Relaxed structures from a DFT study of an adatom of Ti on free-standing monolayer InSe

They can include metastable forms and reference structures, such as a clean host or a free molecule. Learned potentials proposed many of the starting structures, and made any amorphous part.

A slab (In72Se72Ti, charge +2, net moment 2 μB), relaxed in r2SCAN+rVV10:
145
Lattice="24.0428 0 0 -12.0214 20.8217 0 0 0 21" pbc="T T F"
Se 12.022 16.161 7.213
Se -9.989 19.681 7.214
Se 9.99 19.681 7.213
Se 4.02 2.334 7.321
Se 8.022 2.318 7.343
Se 12.022 2.315 7.348
Se 16.022 2.318 7.343
Se 20.024 2.334 7.322
Se 0 2.378 7.251
Se -2.007 5.803 7.323
Se 2.008 5.803 7.324
Se 6.015 5.788 7.341
Se 10.019 5.783 7.348
Se 14.024 5.783 7.348
Se 18.029 5.788 7.341
Se 8.013 9.249 7.342
Se 12.022 9.246 7.343
Se 16.031 9.249 7.341
Se -4.006 9.254 7.335
Se 0 9.26 7.33
Se 4.007 9.255 7.335
Se -5.996 12.711 7.323
Se -1.998 12.721 7.33
Se 1.999 12.721 7.331
Se 5.997 12.711 7.323
Se 10.006 12.703 7.322
Se 14.038 12.703 7.322
Se -7.958 16.162 7.251
Se -3.988 16.188 7.323
Se 0 16.193 7.334
Se 3.989 16.188 7.323
Se 7.959 16.162 7.251
Se -5.986 19.665 7.321
Se -1.998 19.666 7.341
Se 1.999 19.666 7.341
Se 5.987 19.665 7.321
In 0 0.033 8.393
In -9.989 17.334 8.392
In 9.99 17.335 8.393
In 4.02 0.007 8.522
In 20.025 0.006 8.521
In 12.022 13.867 8.522
In 8.037 0.01 8.615
In 12.022 0.005 8.623
In 16.006 0.011 8.615
In -2.007 3.497 8.576
In 2.008 3.496 8.576
In 6.031 3.484 8.616
In 10.026 3.475 8.627
In 14.018 3.475 8.627
In 18.012 3.484 8.616
In -4.012 6.949 8.614
In 4.013 6.95 8.614
In 8.019 6.938 8.623
In 12.022 6.932 8.627
In 16.025 6.938 8.623
In 0 6.955 8.604
In -6.005 10.402 8.614
In -2.001 10.412 8.612
In 2.002 10.412 8.612
In 6.006 10.402 8.614
In 10.016 10.386 8.616
In 14.028 10.386 8.616
In -7.992 13.864 8.576
In -3.994 13.874 8.604
In 0 13.879 8.612
In 3.995 13.874 8.604
In 7.994 13.864 8.576
In -5.985 17.342 8.576
In 5.986 17.341 8.576
In -1.993 17.351 8.613
In 1.994 17.351 8.613
In -0.001 0.122 11.167
In -9.911 17.289 11.166
In 9.913 17.291 11.167
In 4.167 0.092 11.317
In 19.878 0.091 11.316
In 12.022 13.698 11.316
In 8.05 0.012 11.405
In 12.022 0.005 11.411
In 15.994 0.012 11.405
In -2.013 3.499 11.364
In 2.014 3.499 11.364
In 6.039 3.494 11.405
In 10.027 3.475 11.415
In 14.017 3.475 11.415
In 18.004 3.494 11.405
In -4.01 6.949 11.4
In 4.011 6.949 11.4
In 8.019 6.938 11.411
In 12.022 6.931 11.415
In 16.025 6.938 11.411
In 0 6.952 11.39
In -6.004 10.404 11.4
In -2.001 10.412 11.398
In 2.002 10.412 11.398
In 6.005 10.404 11.4
In 10.012 10.374 11.405
In 14.032 10.374 11.405
In -7.994 13.857 11.364
In -3.997 13.875 11.39
In 0 13.879 11.398
In 3.998 13.876 11.39
In 7.995 13.857 11.364
In -5.98 17.346 11.364
In -1.994 17.35 11.4
In 1.995 17.35 11.4
In 5.981 17.346 11.364
Se 12.022 16.26 12.509
Se -10.074 19.632 12.508
Se 10.075 19.632 12.511
Se 0 2.288 12.62
Se -8.036 16.207 12.619
Se 8.037 16.208 12.619
Se 3.998 2.315 12.666
Se 8.014 2.313 12.691
Se 12.022 2.312 12.696
Se 16.029 2.313 12.692
Se 20.046 2.315 12.665
Se -2 5.777 12.669
Se 2.001 5.777 12.669
Se 6.007 5.788 12.69
Se 10.017 5.784 12.696
Se 14.027 5.784 12.696
Se 18.037 5.788 12.69
Se -4.004 9.255 12.682
Se 0 9.252 12.678
Se 4.005 9.255 12.682
Se 8.009 9.256 12.69
Se 12.022 9.254 12.692
Se 16.035 9.256 12.69
Se -6.015 12.731 12.669
Se -2.005 12.725 12.678
Se 2.006 12.725 12.678
Se 6.016 12.731 12.669
Se 10.012 12.732 12.666
Se 14.032 12.732 12.666
Se -4.014 16.195 12.669
Se 0.001 16.192 12.682
Se 4.015 16.195 12.669
Se -6.013 19.656 12.666
Se -2.001 19.659 12.69
Se 2.003 19.659 12.689
Se 6.015 19.656 12.665
Ti 12.023 18.508 13.787

A slab (In72Se72Ti, charge +2, net moment 2 μB), relaxed in r2SCAN+rVV10:
145
Lattice="24.0428 0 0 -12.0214 20.8217 0 0 0 21" pbc="T T F"
Se 0.003 2.429 7.148
Se 9.922 19.609 7.146
Se -9.916 19.609 7.151
Se 4.035 2.33 7.289
Se 8.03 2.315 7.338
Se 12.024 2.312 7.347
Se 16.018 2.315 7.336
Se 20.013 2.329 7.289
Se -2.011 5.817 7.318
Se 2.016 5.817 7.318
Se 6.02 5.796 7.337
Se 10.022 5.786 7.346
Se 14.025 5.786 7.346
Se 18.027 5.796 7.337
Se -4.007 9.262 7.346
Se 0.002 9.27 7.334
Se 4.011 9.263 7.346
Se 8.014 9.256 7.347
Se 12.024 9.252 7.346
Se 16.033 9.256 7.347
Se -6.003 12.72 7.346
Se -2 12.726 7.346
Se 2.004 12.726 7.345
Se 6.007 12.72 7.346
Se 10.014 12.714 7.337
Se 14.033 12.714 7.337
Se -7.989 16.171 7.318
Se -3.992 16.188 7.335
Se 0.002 16.193 7.345
Se 3.996 16.188 7.334
Se 7.994 16.172 7.318
Se 12.023 16.166 7.288
Se -5.975 19.658 7.317
Se -1.994 19.664 7.346
Se 1.999 19.663 7.346
Se 5.981 19.658 7.318
In 0.002 0.002 8.06
In 4.033 0.005 8.511
In 20.018 0.003 8.51
In -2.014 3.488 8.509
In 2.02 3.489 8.511
In -10.008 17.331 8.509
In 10.012 17.334 8.51
In 8.04 0.007 8.616
In 12.024 0.004 8.629
In 16.008 0.007 8.615
In 6.043 3.489 8.598
In 10.031 3.479 8.624
In 14.016 3.478 8.623
In 18.005 3.488 8.597
In 8.028 6.948 8.624
In 12.024 6.942 8.627
In 16.019 6.947 8.623
In 0.002 6.966 8.594
In 4.027 6.959 8.616
In 20.021 6.958 8.616
In -6.011 10.41 8.629
In -2.002 10.419 8.623
In 2.006 10.419 8.623
In 6.015 10.411 8.629
In 10.021 10.399 8.624
In 14.026 10.399 8.624
In 12.023 13.848 8.597
In -3.999 13.878 8.623
In 0.002 13.882 8.625
In 4.003 13.878 8.622
In 8.01 13.859 8.616
In 16.037 13.859 8.616
In -5.988 17.341 8.594
In -1.995 17.349 8.623
In 1.999 17.349 8.622
In 5.991 17.34 8.593
In -0.001 0.002 10.815
In 4.102 0.078 11.305
In 19.949 0.076 11.304
In 2.117 3.511 11.305
In 21.929 3.511 11.303
In 10.041 17.238 11.304
In 14.006 17.233 11.303
In 8.036 0.008 11.404
In 12.024 0.003 11.416
In 16.013 0.009 11.403
In 6.072 3.506 11.388
In 10.035 3.478 11.412
In 14.013 3.478 11.411
In 17.976 3.505 11.387
In 12.023 6.942 11.414
In 0.002 6.953 11.376
In 4.025 6.954 11.404
In 8.03 6.951 11.412
In 16.017 6.95 11.411
In 20.022 6.954 11.404
In -6.01 10.411 11.417
In -2 10.415 11.409
In 2.004 10.415 11.409
In 6.014 10.412 11.417
In 10.019 10.396 11.411
In 14.028 10.396 11.411
In 12.023 13.815 11.387
In -4.001 13.882 11.409
In 0.002 13.882 11.411
In 4.005 13.882 11.409
In 8.014 13.863 11.403
In 16.034 13.862 11.404
In -5.999 17.347 11.376
In -2 17.349 11.409
In 2.003 17.349 11.409
In 6.002 17.346 11.376
Se -10.134 19.734 12.45
Se 0.002 2.177 12.454
Se 10.14 19.735 12.457
Se 20.023 2.322 12.649
Se 8.042 16.225 12.65
Se 6.051 19.674 12.65
Se 4.025 2.324 12.651
Se 8.021 2.315 12.688
Se 12.024 2.313 12.697
Se 16.027 2.315 12.687
Se -1.99 5.747 12.65
Se 1.994 5.748 12.651
Se 6.015 5.788 12.688
Se 10.02 5.785 12.694
Se 14.027 5.785 12.693
Se 18.032 5.788 12.687
Se -3.999 9.25 12.691
Se 0.002 9.238 12.682
Se 4.004 9.25 12.691
Se 8.015 9.256 12.697
Se 12.023 9.255 12.694
Se 16.032 9.256 12.697
Se -6.01 12.732 12.691
Se -2.003 12.725 12.69
Se 2.007 12.725 12.69
Se 6.015 12.733 12.691
Se 10.018 12.721 12.687
Se 14.029 12.722 12.688
Se -8.038 16.224 12.651
Se -4.021 16.204 12.682
Se 0.002 16.197 12.69
Se 4.024 16.204 12.682
Se 12.022 16.178 12.65
Se -6.045 19.674 12.652
Se -2.008 19.664 12.691
Se 2.014 19.663 12.69
Ti 0.007 0.001 13.854

A slab (In72Se72Ti, charge +2), relaxed in r2SCAN+rVV10:
145
Lattice="24.0428 0 0 -12.0214 20.8217 0 0 0 21" pbc="T T F"
Se 0.03 2.335 7.525
Se 10.014 19.628 7.523
Se 4.043 2.317 7.613
Se 8.032 2.314 7.643
Se 16.021 2.304 7.636
Se -1.998 5.827 7.609
Se 2.014 5.812 7.638
Se 6.028 5.789 7.63
Se 10.031 5.781 7.648
Se 18.037 5.797 7.636
Se 12.031 9.245 7.648
Se -4.007 9.27 7.641
Se 0.002 9.274 7.634
Se 4.01 9.264 7.629
Se 8.021 9.251 7.641
Se -6.011 12.726 7.643
Se -2.007 12.731 7.642
Se 1.998 12.728 7.639
Se 6.004 12.717 7.628
Se 10.023 12.708 7.629
Se 14.034 12.71 7.642
Se -8.003 16.184 7.623
Se -4.005 16.194 7.637
Se -0.007 16.195 7.641
Se 3.991 16.184 7.633
Se 7.994 16.171 7.634
Se 12.039 16.162 7.609
Se -9.97 19.638 7.563
Se 5.976 19.639 7.607
Se -5.996 19.662 7.623
Se -2.005 19.665 7.643
Se 1.99 19.658 7.641
Se 12.032 2.312 7.654
Se 20.07 2.295 7.658
Se 14.034 5.78 7.659
Se 16.036 9.246 7.654
In -11.998 20.807 8.705
In -1.936 3.506 8.799
In 2.031 3.475 8.817
In 18.031 3.472 8.829
In 10.028 17.324 8.811
In 8.016 20.747 8.796
In 8.02 0.001 8.919
In 6.044 3.486 8.91
In 10.028 3.474 8.928
In 14.017 3.474 8.932
In 8.031 6.943 8.92
In 12.023 6.94 8.932
In 16.022 6.946 8.933
In -4.008 6.97 8.905
In 0.011 6.979 8.906
In 4.044 6.963 8.906
In -6.013 10.424 8.925
In -2.001 10.429 8.92
In 2.013 10.421 8.915
In 6.018 10.407 8.913
In 10.025 10.396 8.92
In 14.028 10.401 8.928
In 8.013 13.839 8.905
In 12.025 13.845 8.908
In -8.011 13.877 8.919
In -4.009 13.886 8.921
In -0.004 13.884 8.921
In 4.003 13.869 8.914
In -10.002 17.332 8.877
In -6.004 17.348 8.907
In 1.99 17.341 8.92
In 5.983 17.324 8.903
In -2.008 17.351 8.921
In -7.989 20.819 8.878
In -0.012 20.818 8.925
In 3.981 20.809 8.904
In 23.984 0.032 11.497
In 2.164 3.552 11.611
In 17.863 3.569 11.612
In -1.885 3.664 11.578
In 10.03 17.168 11.604
In 7.906 20.626 11.575
In 3.996 0.01 11.663
In 7.998 0.001 11.706
In 6.055 3.49 11.699
In 10.027 3.474 11.716
In 14.007 3.476 11.724
In 8.032 6.943 11.708
In 12.023 6.941 11.72
In -4.024 6.994 11.689
In 0.021 6.998 11.693
In 4.056 6.979 11.691
In 16.015 6.955 11.724
In -6.019 10.438 11.712
In -2.004 10.433 11.708
In 2.013 10.426 11.702
In 6.019 10.407 11.702
In 10.025 10.395 11.708
In 14.027 10.402 11.715
In 8.006 13.822 11.69
In 12.028 13.835 11.697
In -8.023 13.896 11.706
In -4.015 13.893 11.708
In -0.007 13.886 11.708
In 4 13.866 11.701
In 1.985 17.342 11.707
In 5.973 17.306 11.69
In -6.019 17.357 11.693
In -2.017 17.353 11.708
In 14.011 17.357 11.661
In -0.027 20.817 11.711
In 3.954 20.811 11.688
Se 20.183 2.229 12.863
Se 2.024 5.801 12.943
Se 8.012 16.172 12.942
Se -10.137 19.734 12.875
Se 4.019 2.317 12.964
Se 8.02 2.312 12.99
Se 12.029 2.306 13
Se 16.058 2.299 12.994
Se -2.012 5.838 12.984
Se 6.02 5.789 12.986
Se 10.025 5.781 12.997
Se 14.034 5.78 13.004
Se 18.06 5.766 12.995
Se -4.013 9.272 12.988
Se 0.005 9.274 12.99
Se 4.011 9.265 12.988
Se 8.018 9.253 12.986
Se 12.028 9.251 12.997
Se 16.04 9.253 13
Se -6.023 12.746 12.99
Se -2.012 12.735 12.989
Se 1.998 12.729 12.986
Se 6.004 12.718 12.987
Se 10.019 12.715 12.985
Se 14.029 12.721 12.989
Se -8.047 16.23 12.968
Se -4.027 16.207 12.984
Se -0.013 16.198 12.989
Se 3.994 16.183 12.988
Se 12.025 16.184 12.963
Se 5.962 19.646 12.982
Se -6.057 19.677 12.969
Se -2.027 19.666 12.99
Se 1.986 19.662 12.988
Se 0.068 2.583 13.179
Se 9.825 19.474 13.168
Ti 22.263 1.03 13.477

A slab (In72Se72Ti), relaxed in r2SCAN+rVV10:
145
Lattice="24.0428 0 0 -12.0214 20.8217 0 0 0 21" pbc="T T F"
Se 20.021 2.357 6.948
Se -9.921 19.597 6.938
Se 5.912 19.597 6.939
Se 0.011 2.356 6.951
Se 10.016 19.657 7.008
Se 4.023 2.325 7.094
Se 8.02 2.325 7.118
Se 12.013 2.325 7.119
Se 16.01 2.325 7.095
Se -2.005 5.796 7.098
Se 2.022 5.801 7.135
Se 6.024 5.809 7.144
Se 14.01 5.809 7.145
Se 18.012 5.801 7.136
Se -4.014 9.253 7.136
Se 0.005 9.253 7.136
Se -6.021 12.712 7.15
Se -2.005 12.705 7.139
Se 2.012 12.713 7.15
Se -8.007 16.168 7.114
Se -4.001 16.17 7.117
Se -0.008 16.17 7.117
Se 3.998 16.169 7.115
Se -5.97 19.645 7.078
Se 1.961 19.645 7.078
Se -2.004 19.655 7.099
Se 10.017 5.812 7.157
Se 4.028 9.271 7.173
Se 8.024 9.289 7.191
Se 12.01 9.289 7.191
Se 16.005 9.272 7.173
Se 6.044 12.764 7.193
Se 10.017 12.767 7.197
Se 13.99 12.764 7.193
Se 8.104 16.285 7.321
Se 11.929 16.286 7.322
In -11.935 20.814 8.144
In 7.925 20.816 8.143
In 1.975 3.445 8.314
In 18.058 3.445 8.314
In 22.037 3.43 8.265
In -8.006 20.79 8.304
In 3.997 20.79 8.305
In 6.018 3.481 8.391
In 10.017 3.484 8.405
In 14.015 3.482 8.392
In -4.006 6.938 8.394
In -0.003 6.938 8.393
In 4.022 6.952 8.431
In 8.018 6.966 8.441
In 12.016 6.966 8.441
In 16.011 6.952 8.431
In -2.005 10.398 8.416
In 2.003 10.408 8.43
In 18.031 10.407 8.43
In -8.014 13.886 8.436
In -4.009 13.868 8.411
In 0 13.868 8.411
In 4.005 13.886 8.436
In -6.007 17.339 8.377
In -2.005 17.344 8.385
In 1.998 17.339 8.378
In -9.979 17.379 8.397
In 5.971 17.378 8.398
In -3.998 20.819 8.376
In -0.011 20.819 8.376
In 6.021 10.449 8.462
In 14.013 10.449 8.462
In 10.017 10.462 8.475
In 8.034 13.93 8.502
In 12 13.931 8.502
In 10.016 17.577 8.697
In 8.015 20.542 10.896
In 12.018 20.537 10.897
In 2.008 3.377 11.112
In 18.027 3.375 11.111
In 22.036 3.449 11.059
In -7.993 20.786 11.087
In 3.983 20.786 11.089
In 6.014 3.474 11.176
In 10.017 3.48 11.191
In 14.02 3.474 11.176
In -0.001 6.905 11.175
In 4.001 6.915 11.216
In 16.033 6.915 11.217
In 20.035 6.905 11.176
In 8.013 6.961 11.227
In 12.021 6.961 11.227
In -2.005 10.377 11.202
In 1.997 10.392 11.214
In 6.015 10.446 11.249
In 14.019 10.446 11.249
In 18.037 10.392 11.214
In -8.012 13.881 11.221
In -4.007 13.862 11.196
In -0.002 13.862 11.196
In 4.003 13.882 11.221
In -6.001 17.338 11.164
In -2.004 17.343 11.17
In 1.992 17.338 11.165
In -9.978 17.354 11.185
In 5.971 17.354 11.186
In -3.997 20.817 11.159
In -0.011 20.817 11.159
In 10.017 10.471 11.263
In 8.051 13.985 11.281
In 11.983 13.986 11.28
In 10.017 18.014 11.585
Se -0.105 2.144 12.412
Se 20.137 2.146 12.417
Se 3.996 2.269 12.405
Se 8.009 2.306 12.448
Se 12.024 2.306 12.448
Se 16.038 2.269 12.405
Se -2.004 5.698 12.423
Se 1.975 5.678 12.429
Se 18.059 5.676 12.428
Se -9.991 19.702 12.381
Se -6.003 19.664 12.418
Se -2.005 19.66 12.444
Se 1.994 19.664 12.419
Se 5.984 19.703 12.38
Se 6.009 5.769 12.485
Se 10.017 5.784 12.487
Se 14.024 5.769 12.486
Se -4.004 9.202 12.476
Se -0.005 9.202 12.475
Se 4 9.233 12.489
Se 16.034 9.233 12.489
Se 8.014 9.269 12.514
Se 12.02 9.269 12.514
Se -6.003 12.706 12.484
Se -2.005 12.694 12.47
Se 1.994 12.706 12.485
Se 6.02 12.771 12.512
Se 14.014 12.771 12.511
Se -7.985 16.199 12.478
Se -4.001 16.186 12.451
Se -0.008 16.186 12.452
Se 3.977 16.2 12.479
Se 8.031 16.346 12.469
Se 12.003 16.346 12.468
Se 10.017 12.772 12.568
Ti 22.038 0.319 12.703
Se 10.015 19.304 14.062

A slab (In72Se72Ti), relaxed in r2SCAN+rVV10:
145
Lattice="24.0428 0 0 -12.0214 20.8217 0 0 0 21" pbc="T T F"
Se 0.008 2.43 6.939
Se -7.908 16.141 6.938
Se 11.99 16.159 6.946
Se 9.972 19.654 6.947
Se -10.012 19.667 7.003
Se 15.998 2.312 7.145
Se 20.015 2.322 7.094
Se -2.009 5.828 7.078
Se 2.021 5.802 7.114
Se 18.016 5.782 7.119
Se 4.021 9.25 7.149
Se 12.005 9.227 7.145
Se 16.02 9.24 7.119
Se -4.001 9.257 7.098
Se 0.016 9.271 7.116
Se -5.974 12.696 7.077
Se -1.98 12.729 7.116
Se 2.019 12.732 7.138
Se 6.013 12.717 7.134
Se 10.011 12.697 7.135
Se 14.022 12.701 7.094
Se -3.982 16.199 7.113
Se 0.004 16.207 7.149
Se 4.003 16.199 7.134
Se 8.001 16.186 7.095
Se 5.984 19.672 7.135
Se 7.975 2.291 7.196
Se 11.984 2.304 7.191
Se 5.992 5.732 7.192
Se 9.992 5.755 7.191
Se 13.999 5.768 7.158
Se 8.009 9.224 7.173
Se -2.056 19.673 7.192
Se 1.976 19.674 7.173
Se 3.973 2.187 7.319
Se -6.136 19.697 7.319
In -0.038 0.076 8.141
In -9.97 17.278 8.141
In -1.982 3.492 8.304
In -7.984 13.887 8.304
In 12.028 13.915 8.312
In 10.051 17.369 8.259
In 8.048 20.809 8.312
In 16.009 0.007 8.431
In 1.959 3.489 8.397
In 13.999 3.459 8.442
In 18.016 3.471 8.392
In -4.012 6.949 8.376
In 0.007 6.949 8.376
In 4.001 6.937 8.435
In 12 6.922 8.442
In 16.015 6.932 8.406
In -6.005 10.402 8.376
In -1.999 10.413 8.384
In 2.014 10.415 8.41
In 6.012 10.41 8.429
In 10.015 10.389 8.431
In 14.018 10.395 8.392
In -3.995 13.881 8.376
In 0.01 13.886 8.41
In 4.017 13.886 8.414
In 8.014 13.882 8.391
In -6.016 17.302 8.396
In -2.009 17.346 8.434
In 6.012 17.35 8.391
In 2.004 17.352 8.428
In 5.976 3.425 8.501
In 9.972 3.443 8.475
In 7.985 6.91 8.462
In -4.062 20.813 8.5
In -0.04 20.81 8.461
In -8.212 20.706 8.694
In 0.245 0.141 10.895
In -9.773 17.491 10.894
In 20.112 0.05 11.11
In -1.986 3.506 11.088
In -7.973 13.877 11.088
In 12.104 13.921 11.11
In 10.036 17.361 11.052
In 16.052 0.006 11.216
In 1.98 3.501 11.185
In 14.005 3.458 11.228
In 18.025 3.47 11.177
In 4.004 6.941 11.22
In 7.984 6.916 11.249
In 12.001 6.929 11.228
In 16.018 6.934 11.191
In -4.01 6.95 11.159
In 0.005 6.954 11.164
In -6.003 10.402 11.159
In -1.998 10.413 11.169
In 2.018 10.42 11.195
In 6.023 10.424 11.213
In 10.036 10.427 11.216
In 14.022 10.403 11.177
In -3.992 13.877 11.163
In 0.016 13.888 11.195
In 4.035 13.896 11.2
In 8.044 13.898 11.173
In -5.995 17.314 11.184
In -2.004 17.347 11.219
In 2.021 17.354 11.212
In 6.041 17.367 11.173
In -0.035 20.806 11.248
In 5.936 3.382 11.279
In 9.963 3.438 11.263
In -4.12 20.8 11.279
In -8.59 20.489 11.581
Se -0.047 2.318 12.381
Se 20.077 2.325 12.405
Se -2.008 5.791 12.418
Se 18.039 5.783 12.449
Se -4.004 9.255 12.444
Se 16.032 9.26 12.449
Se -6.006 12.716 12.418
Se 10.095 12.801 12.428
Se 14.057 12.753 12.405
Se -8.034 16.15 12.38
Se 8.09 16.237 12.419
Se 12.116 16.366 12.407
Se 6.116 19.692 12.428
Se 10.215 19.66 12.406
Se 3.882 2.22 12.468
Se 12.006 2.304 12.514
Se 16.04 2.319 12.486
Se 5.973 5.749 12.511
Se 1.983 5.805 12.478
Se 10.003 5.774 12.514
Se 14.023 5.782 12.488
Se 0.003 9.263 12.451
Se 4.018 9.269 12.483
Se 8.027 9.269 12.489
Se 12.032 9.26 12.486
Se -1.994 12.721 12.451
Se 2.029 12.738 12.469
Se 6.053 12.753 12.474
Se -3.999 16.165 12.477
Se 0.019 16.195 12.483
Se 4.054 16.216 12.473
Se -6.154 19.602 12.468
Se -2.052 19.648 12.51
Se 2.023 19.667 12.488
Se 7.97 2.287 12.567
Ti 12.748 18.926 12.7
Se -9.704 19.841 14.062

A slab (In72Se72Ti), relaxed in r2SCAN+rVV10:
145
Lattice="24.0428 0 0 -12.0214 20.8217 0 0 0 21" pbc="T T F"
Se 19.992 2.303 6.945
Se -1.994 5.901 6.937
Se -9.911 19.614 6.937
Se 9.987 19.632 6.947
Se 0.006 2.317 7.005
Se 16.003 2.321 7.133
Se 13.996 5.783 7.142
Se 18.013 5.793 7.092
Se -4.011 9.299 7.076
Se 0.018 9.273 7.112
Se 16.014 9.253 7.116
Se -6.003 12.728 7.096
Se -1.987 12.742 7.114
Se 2.018 12.721 7.147
Se 10.003 12.699 7.142
Se 14.017 12.711 7.116
Se -7.977 16.168 7.076
Se -3.983 16.2 7.114
Se 0.016 16.203 7.136
Se 4.01 16.189 7.132
Se 8.009 16.168 7.133
Se 12.02 16.173 7.092
Se -5.985 19.671 7.112
Se -1.999 19.678 7.147
Se 2 19.67 7.132
Se 6 19.658 7.095
Se 7.962 2.322 7.189
Se 11.995 2.323 7.17
Se 5.973 5.761 7.194
Se 9.982 5.775 7.189
Se 3.989 9.204 7.19
Se 7.989 9.226 7.188
Se 11.997 9.239 7.155
Se 6.006 12.695 7.17
Se 3.883 2.347 7.32
Se 1.971 5.659 7.319
In -2.042 3.548 8.141
In -11.972 20.749 8.142
In 20.07 0.02 8.261
In 18.068 3.459 8.31
In -3.984 6.963 8.303
In -9.987 17.359 8.302
In 10.026 17.387 8.311
In 12.023 0.001 8.426
In 16.031 -0.001 8.389
In 14.006 3.478 8.428
In 11.997 6.931 8.439
In 16.014 6.942 8.389
In -0.043 6.96 8.396
In -6.014 10.419 8.374
In -1.996 10.42 8.375
In 1.998 10.408 8.433
In 9.997 10.393 8.439
In 14.013 10.403 8.403
In -8.008 13.873 8.374
In -4.002 13.884 8.382
In 0.011 13.886 8.408
In 4.01 13.881 8.426
In 8.012 13.86 8.428
In 12.015 13.867 8.389
In -5.998 17.353 8.374
In -1.993 17.357 8.408
In 2.014 17.357 8.412
In 6.011 17.353 8.389
In -8.019 20.773 8.396
In -4.012 20.818 8.433
In 5.958 3.463 8.499
In 9.979 3.46 8.459
In 3.975 6.897 8.499
In 7.969 6.914 8.472
In 5.982 10.381 8.459
In 1.807 3.357 8.695
In 0.243 0.144 10.895
In -1.758 3.606 10.895
In 20.052 0.009 11.055
In 18.112 3.52 11.108
In -3.987 6.976 11.086
In -9.976 17.35 11.086
In 10.1 17.393 11.108
In 12.04 0.003 11.21
In 16.058 0.016 11.171
In 9.984 3.456 11.246
In 14.05 3.478 11.213
In 12.003 6.929 11.224
In 16.023 6.941 11.174
In -0.022 6.971 11.184
In -6.012 10.421 11.157
In -1.997 10.425 11.162
In 2.001 10.412 11.218
In 5.982 10.388 11.246
In 9.999 10.4 11.224
In 14.016 10.405 11.188
In -8.006 13.874 11.157
In -4.001 13.884 11.167
In 0.015 13.891 11.193
In 4.02 13.894 11.21
In 8.033 13.898 11.213
In 12.019 13.875 11.174
In -5.995 17.349 11.162
In -1.987 17.359 11.193
In 2.032 17.367 11.198
In 6.04 17.368 11.171
In -7.997 20.786 11.184
In -4.007 20.818 11.218
In 5.901 3.449 11.277
In 3.935 6.854 11.278
In 7.961 6.909 11.261
In 1.432 3.139 11.583
Se 16.135 2.341 12.425
Se 20.233 2.306 12.413
Se -2.049 5.786 12.378
Se 18.076 5.796 12.403
Se -4.011 9.261 12.416
Se 16.037 9.253 12.446
Se -6.007 12.726 12.442
Se -2 12.734 12.449
Se 14.029 12.731 12.446
Se -8.009 16.187 12.415
Se -3.997 16.192 12.449
Se 12.054 16.225 12.403
Se 8.092 16.271 12.426
Se -10.038 19.623 12.378
Se 6.083 19.706 12.418
Se 10.111 19.839 12.411
Se 3.868 2.252 12.468
Se 7.968 2.298 12.509
Se 12.042 2.317 12.486
Se 1.881 5.693 12.469
Se 10.004 5.776 12.511
Se 14.038 5.79 12.483
Se 3.971 9.221 12.508
Se 8.001 9.245 12.511
Se -0.02 9.276 12.476
Se 12.021 9.253 12.484
Se 2.015 12.74 12.481
Se 6.025 12.739 12.485
Se 10.03 12.731 12.483
Se 0.025 16.209 12.467
Se 4.049 16.223 12.472
Se -6.001 19.636 12.476
Se -1.984 19.666 12.481
Se 2.05 19.687 12.472
Se 5.968 5.758 12.565
Ti 22.765 1.575 12.705
Se 0.313 2.493 14.063
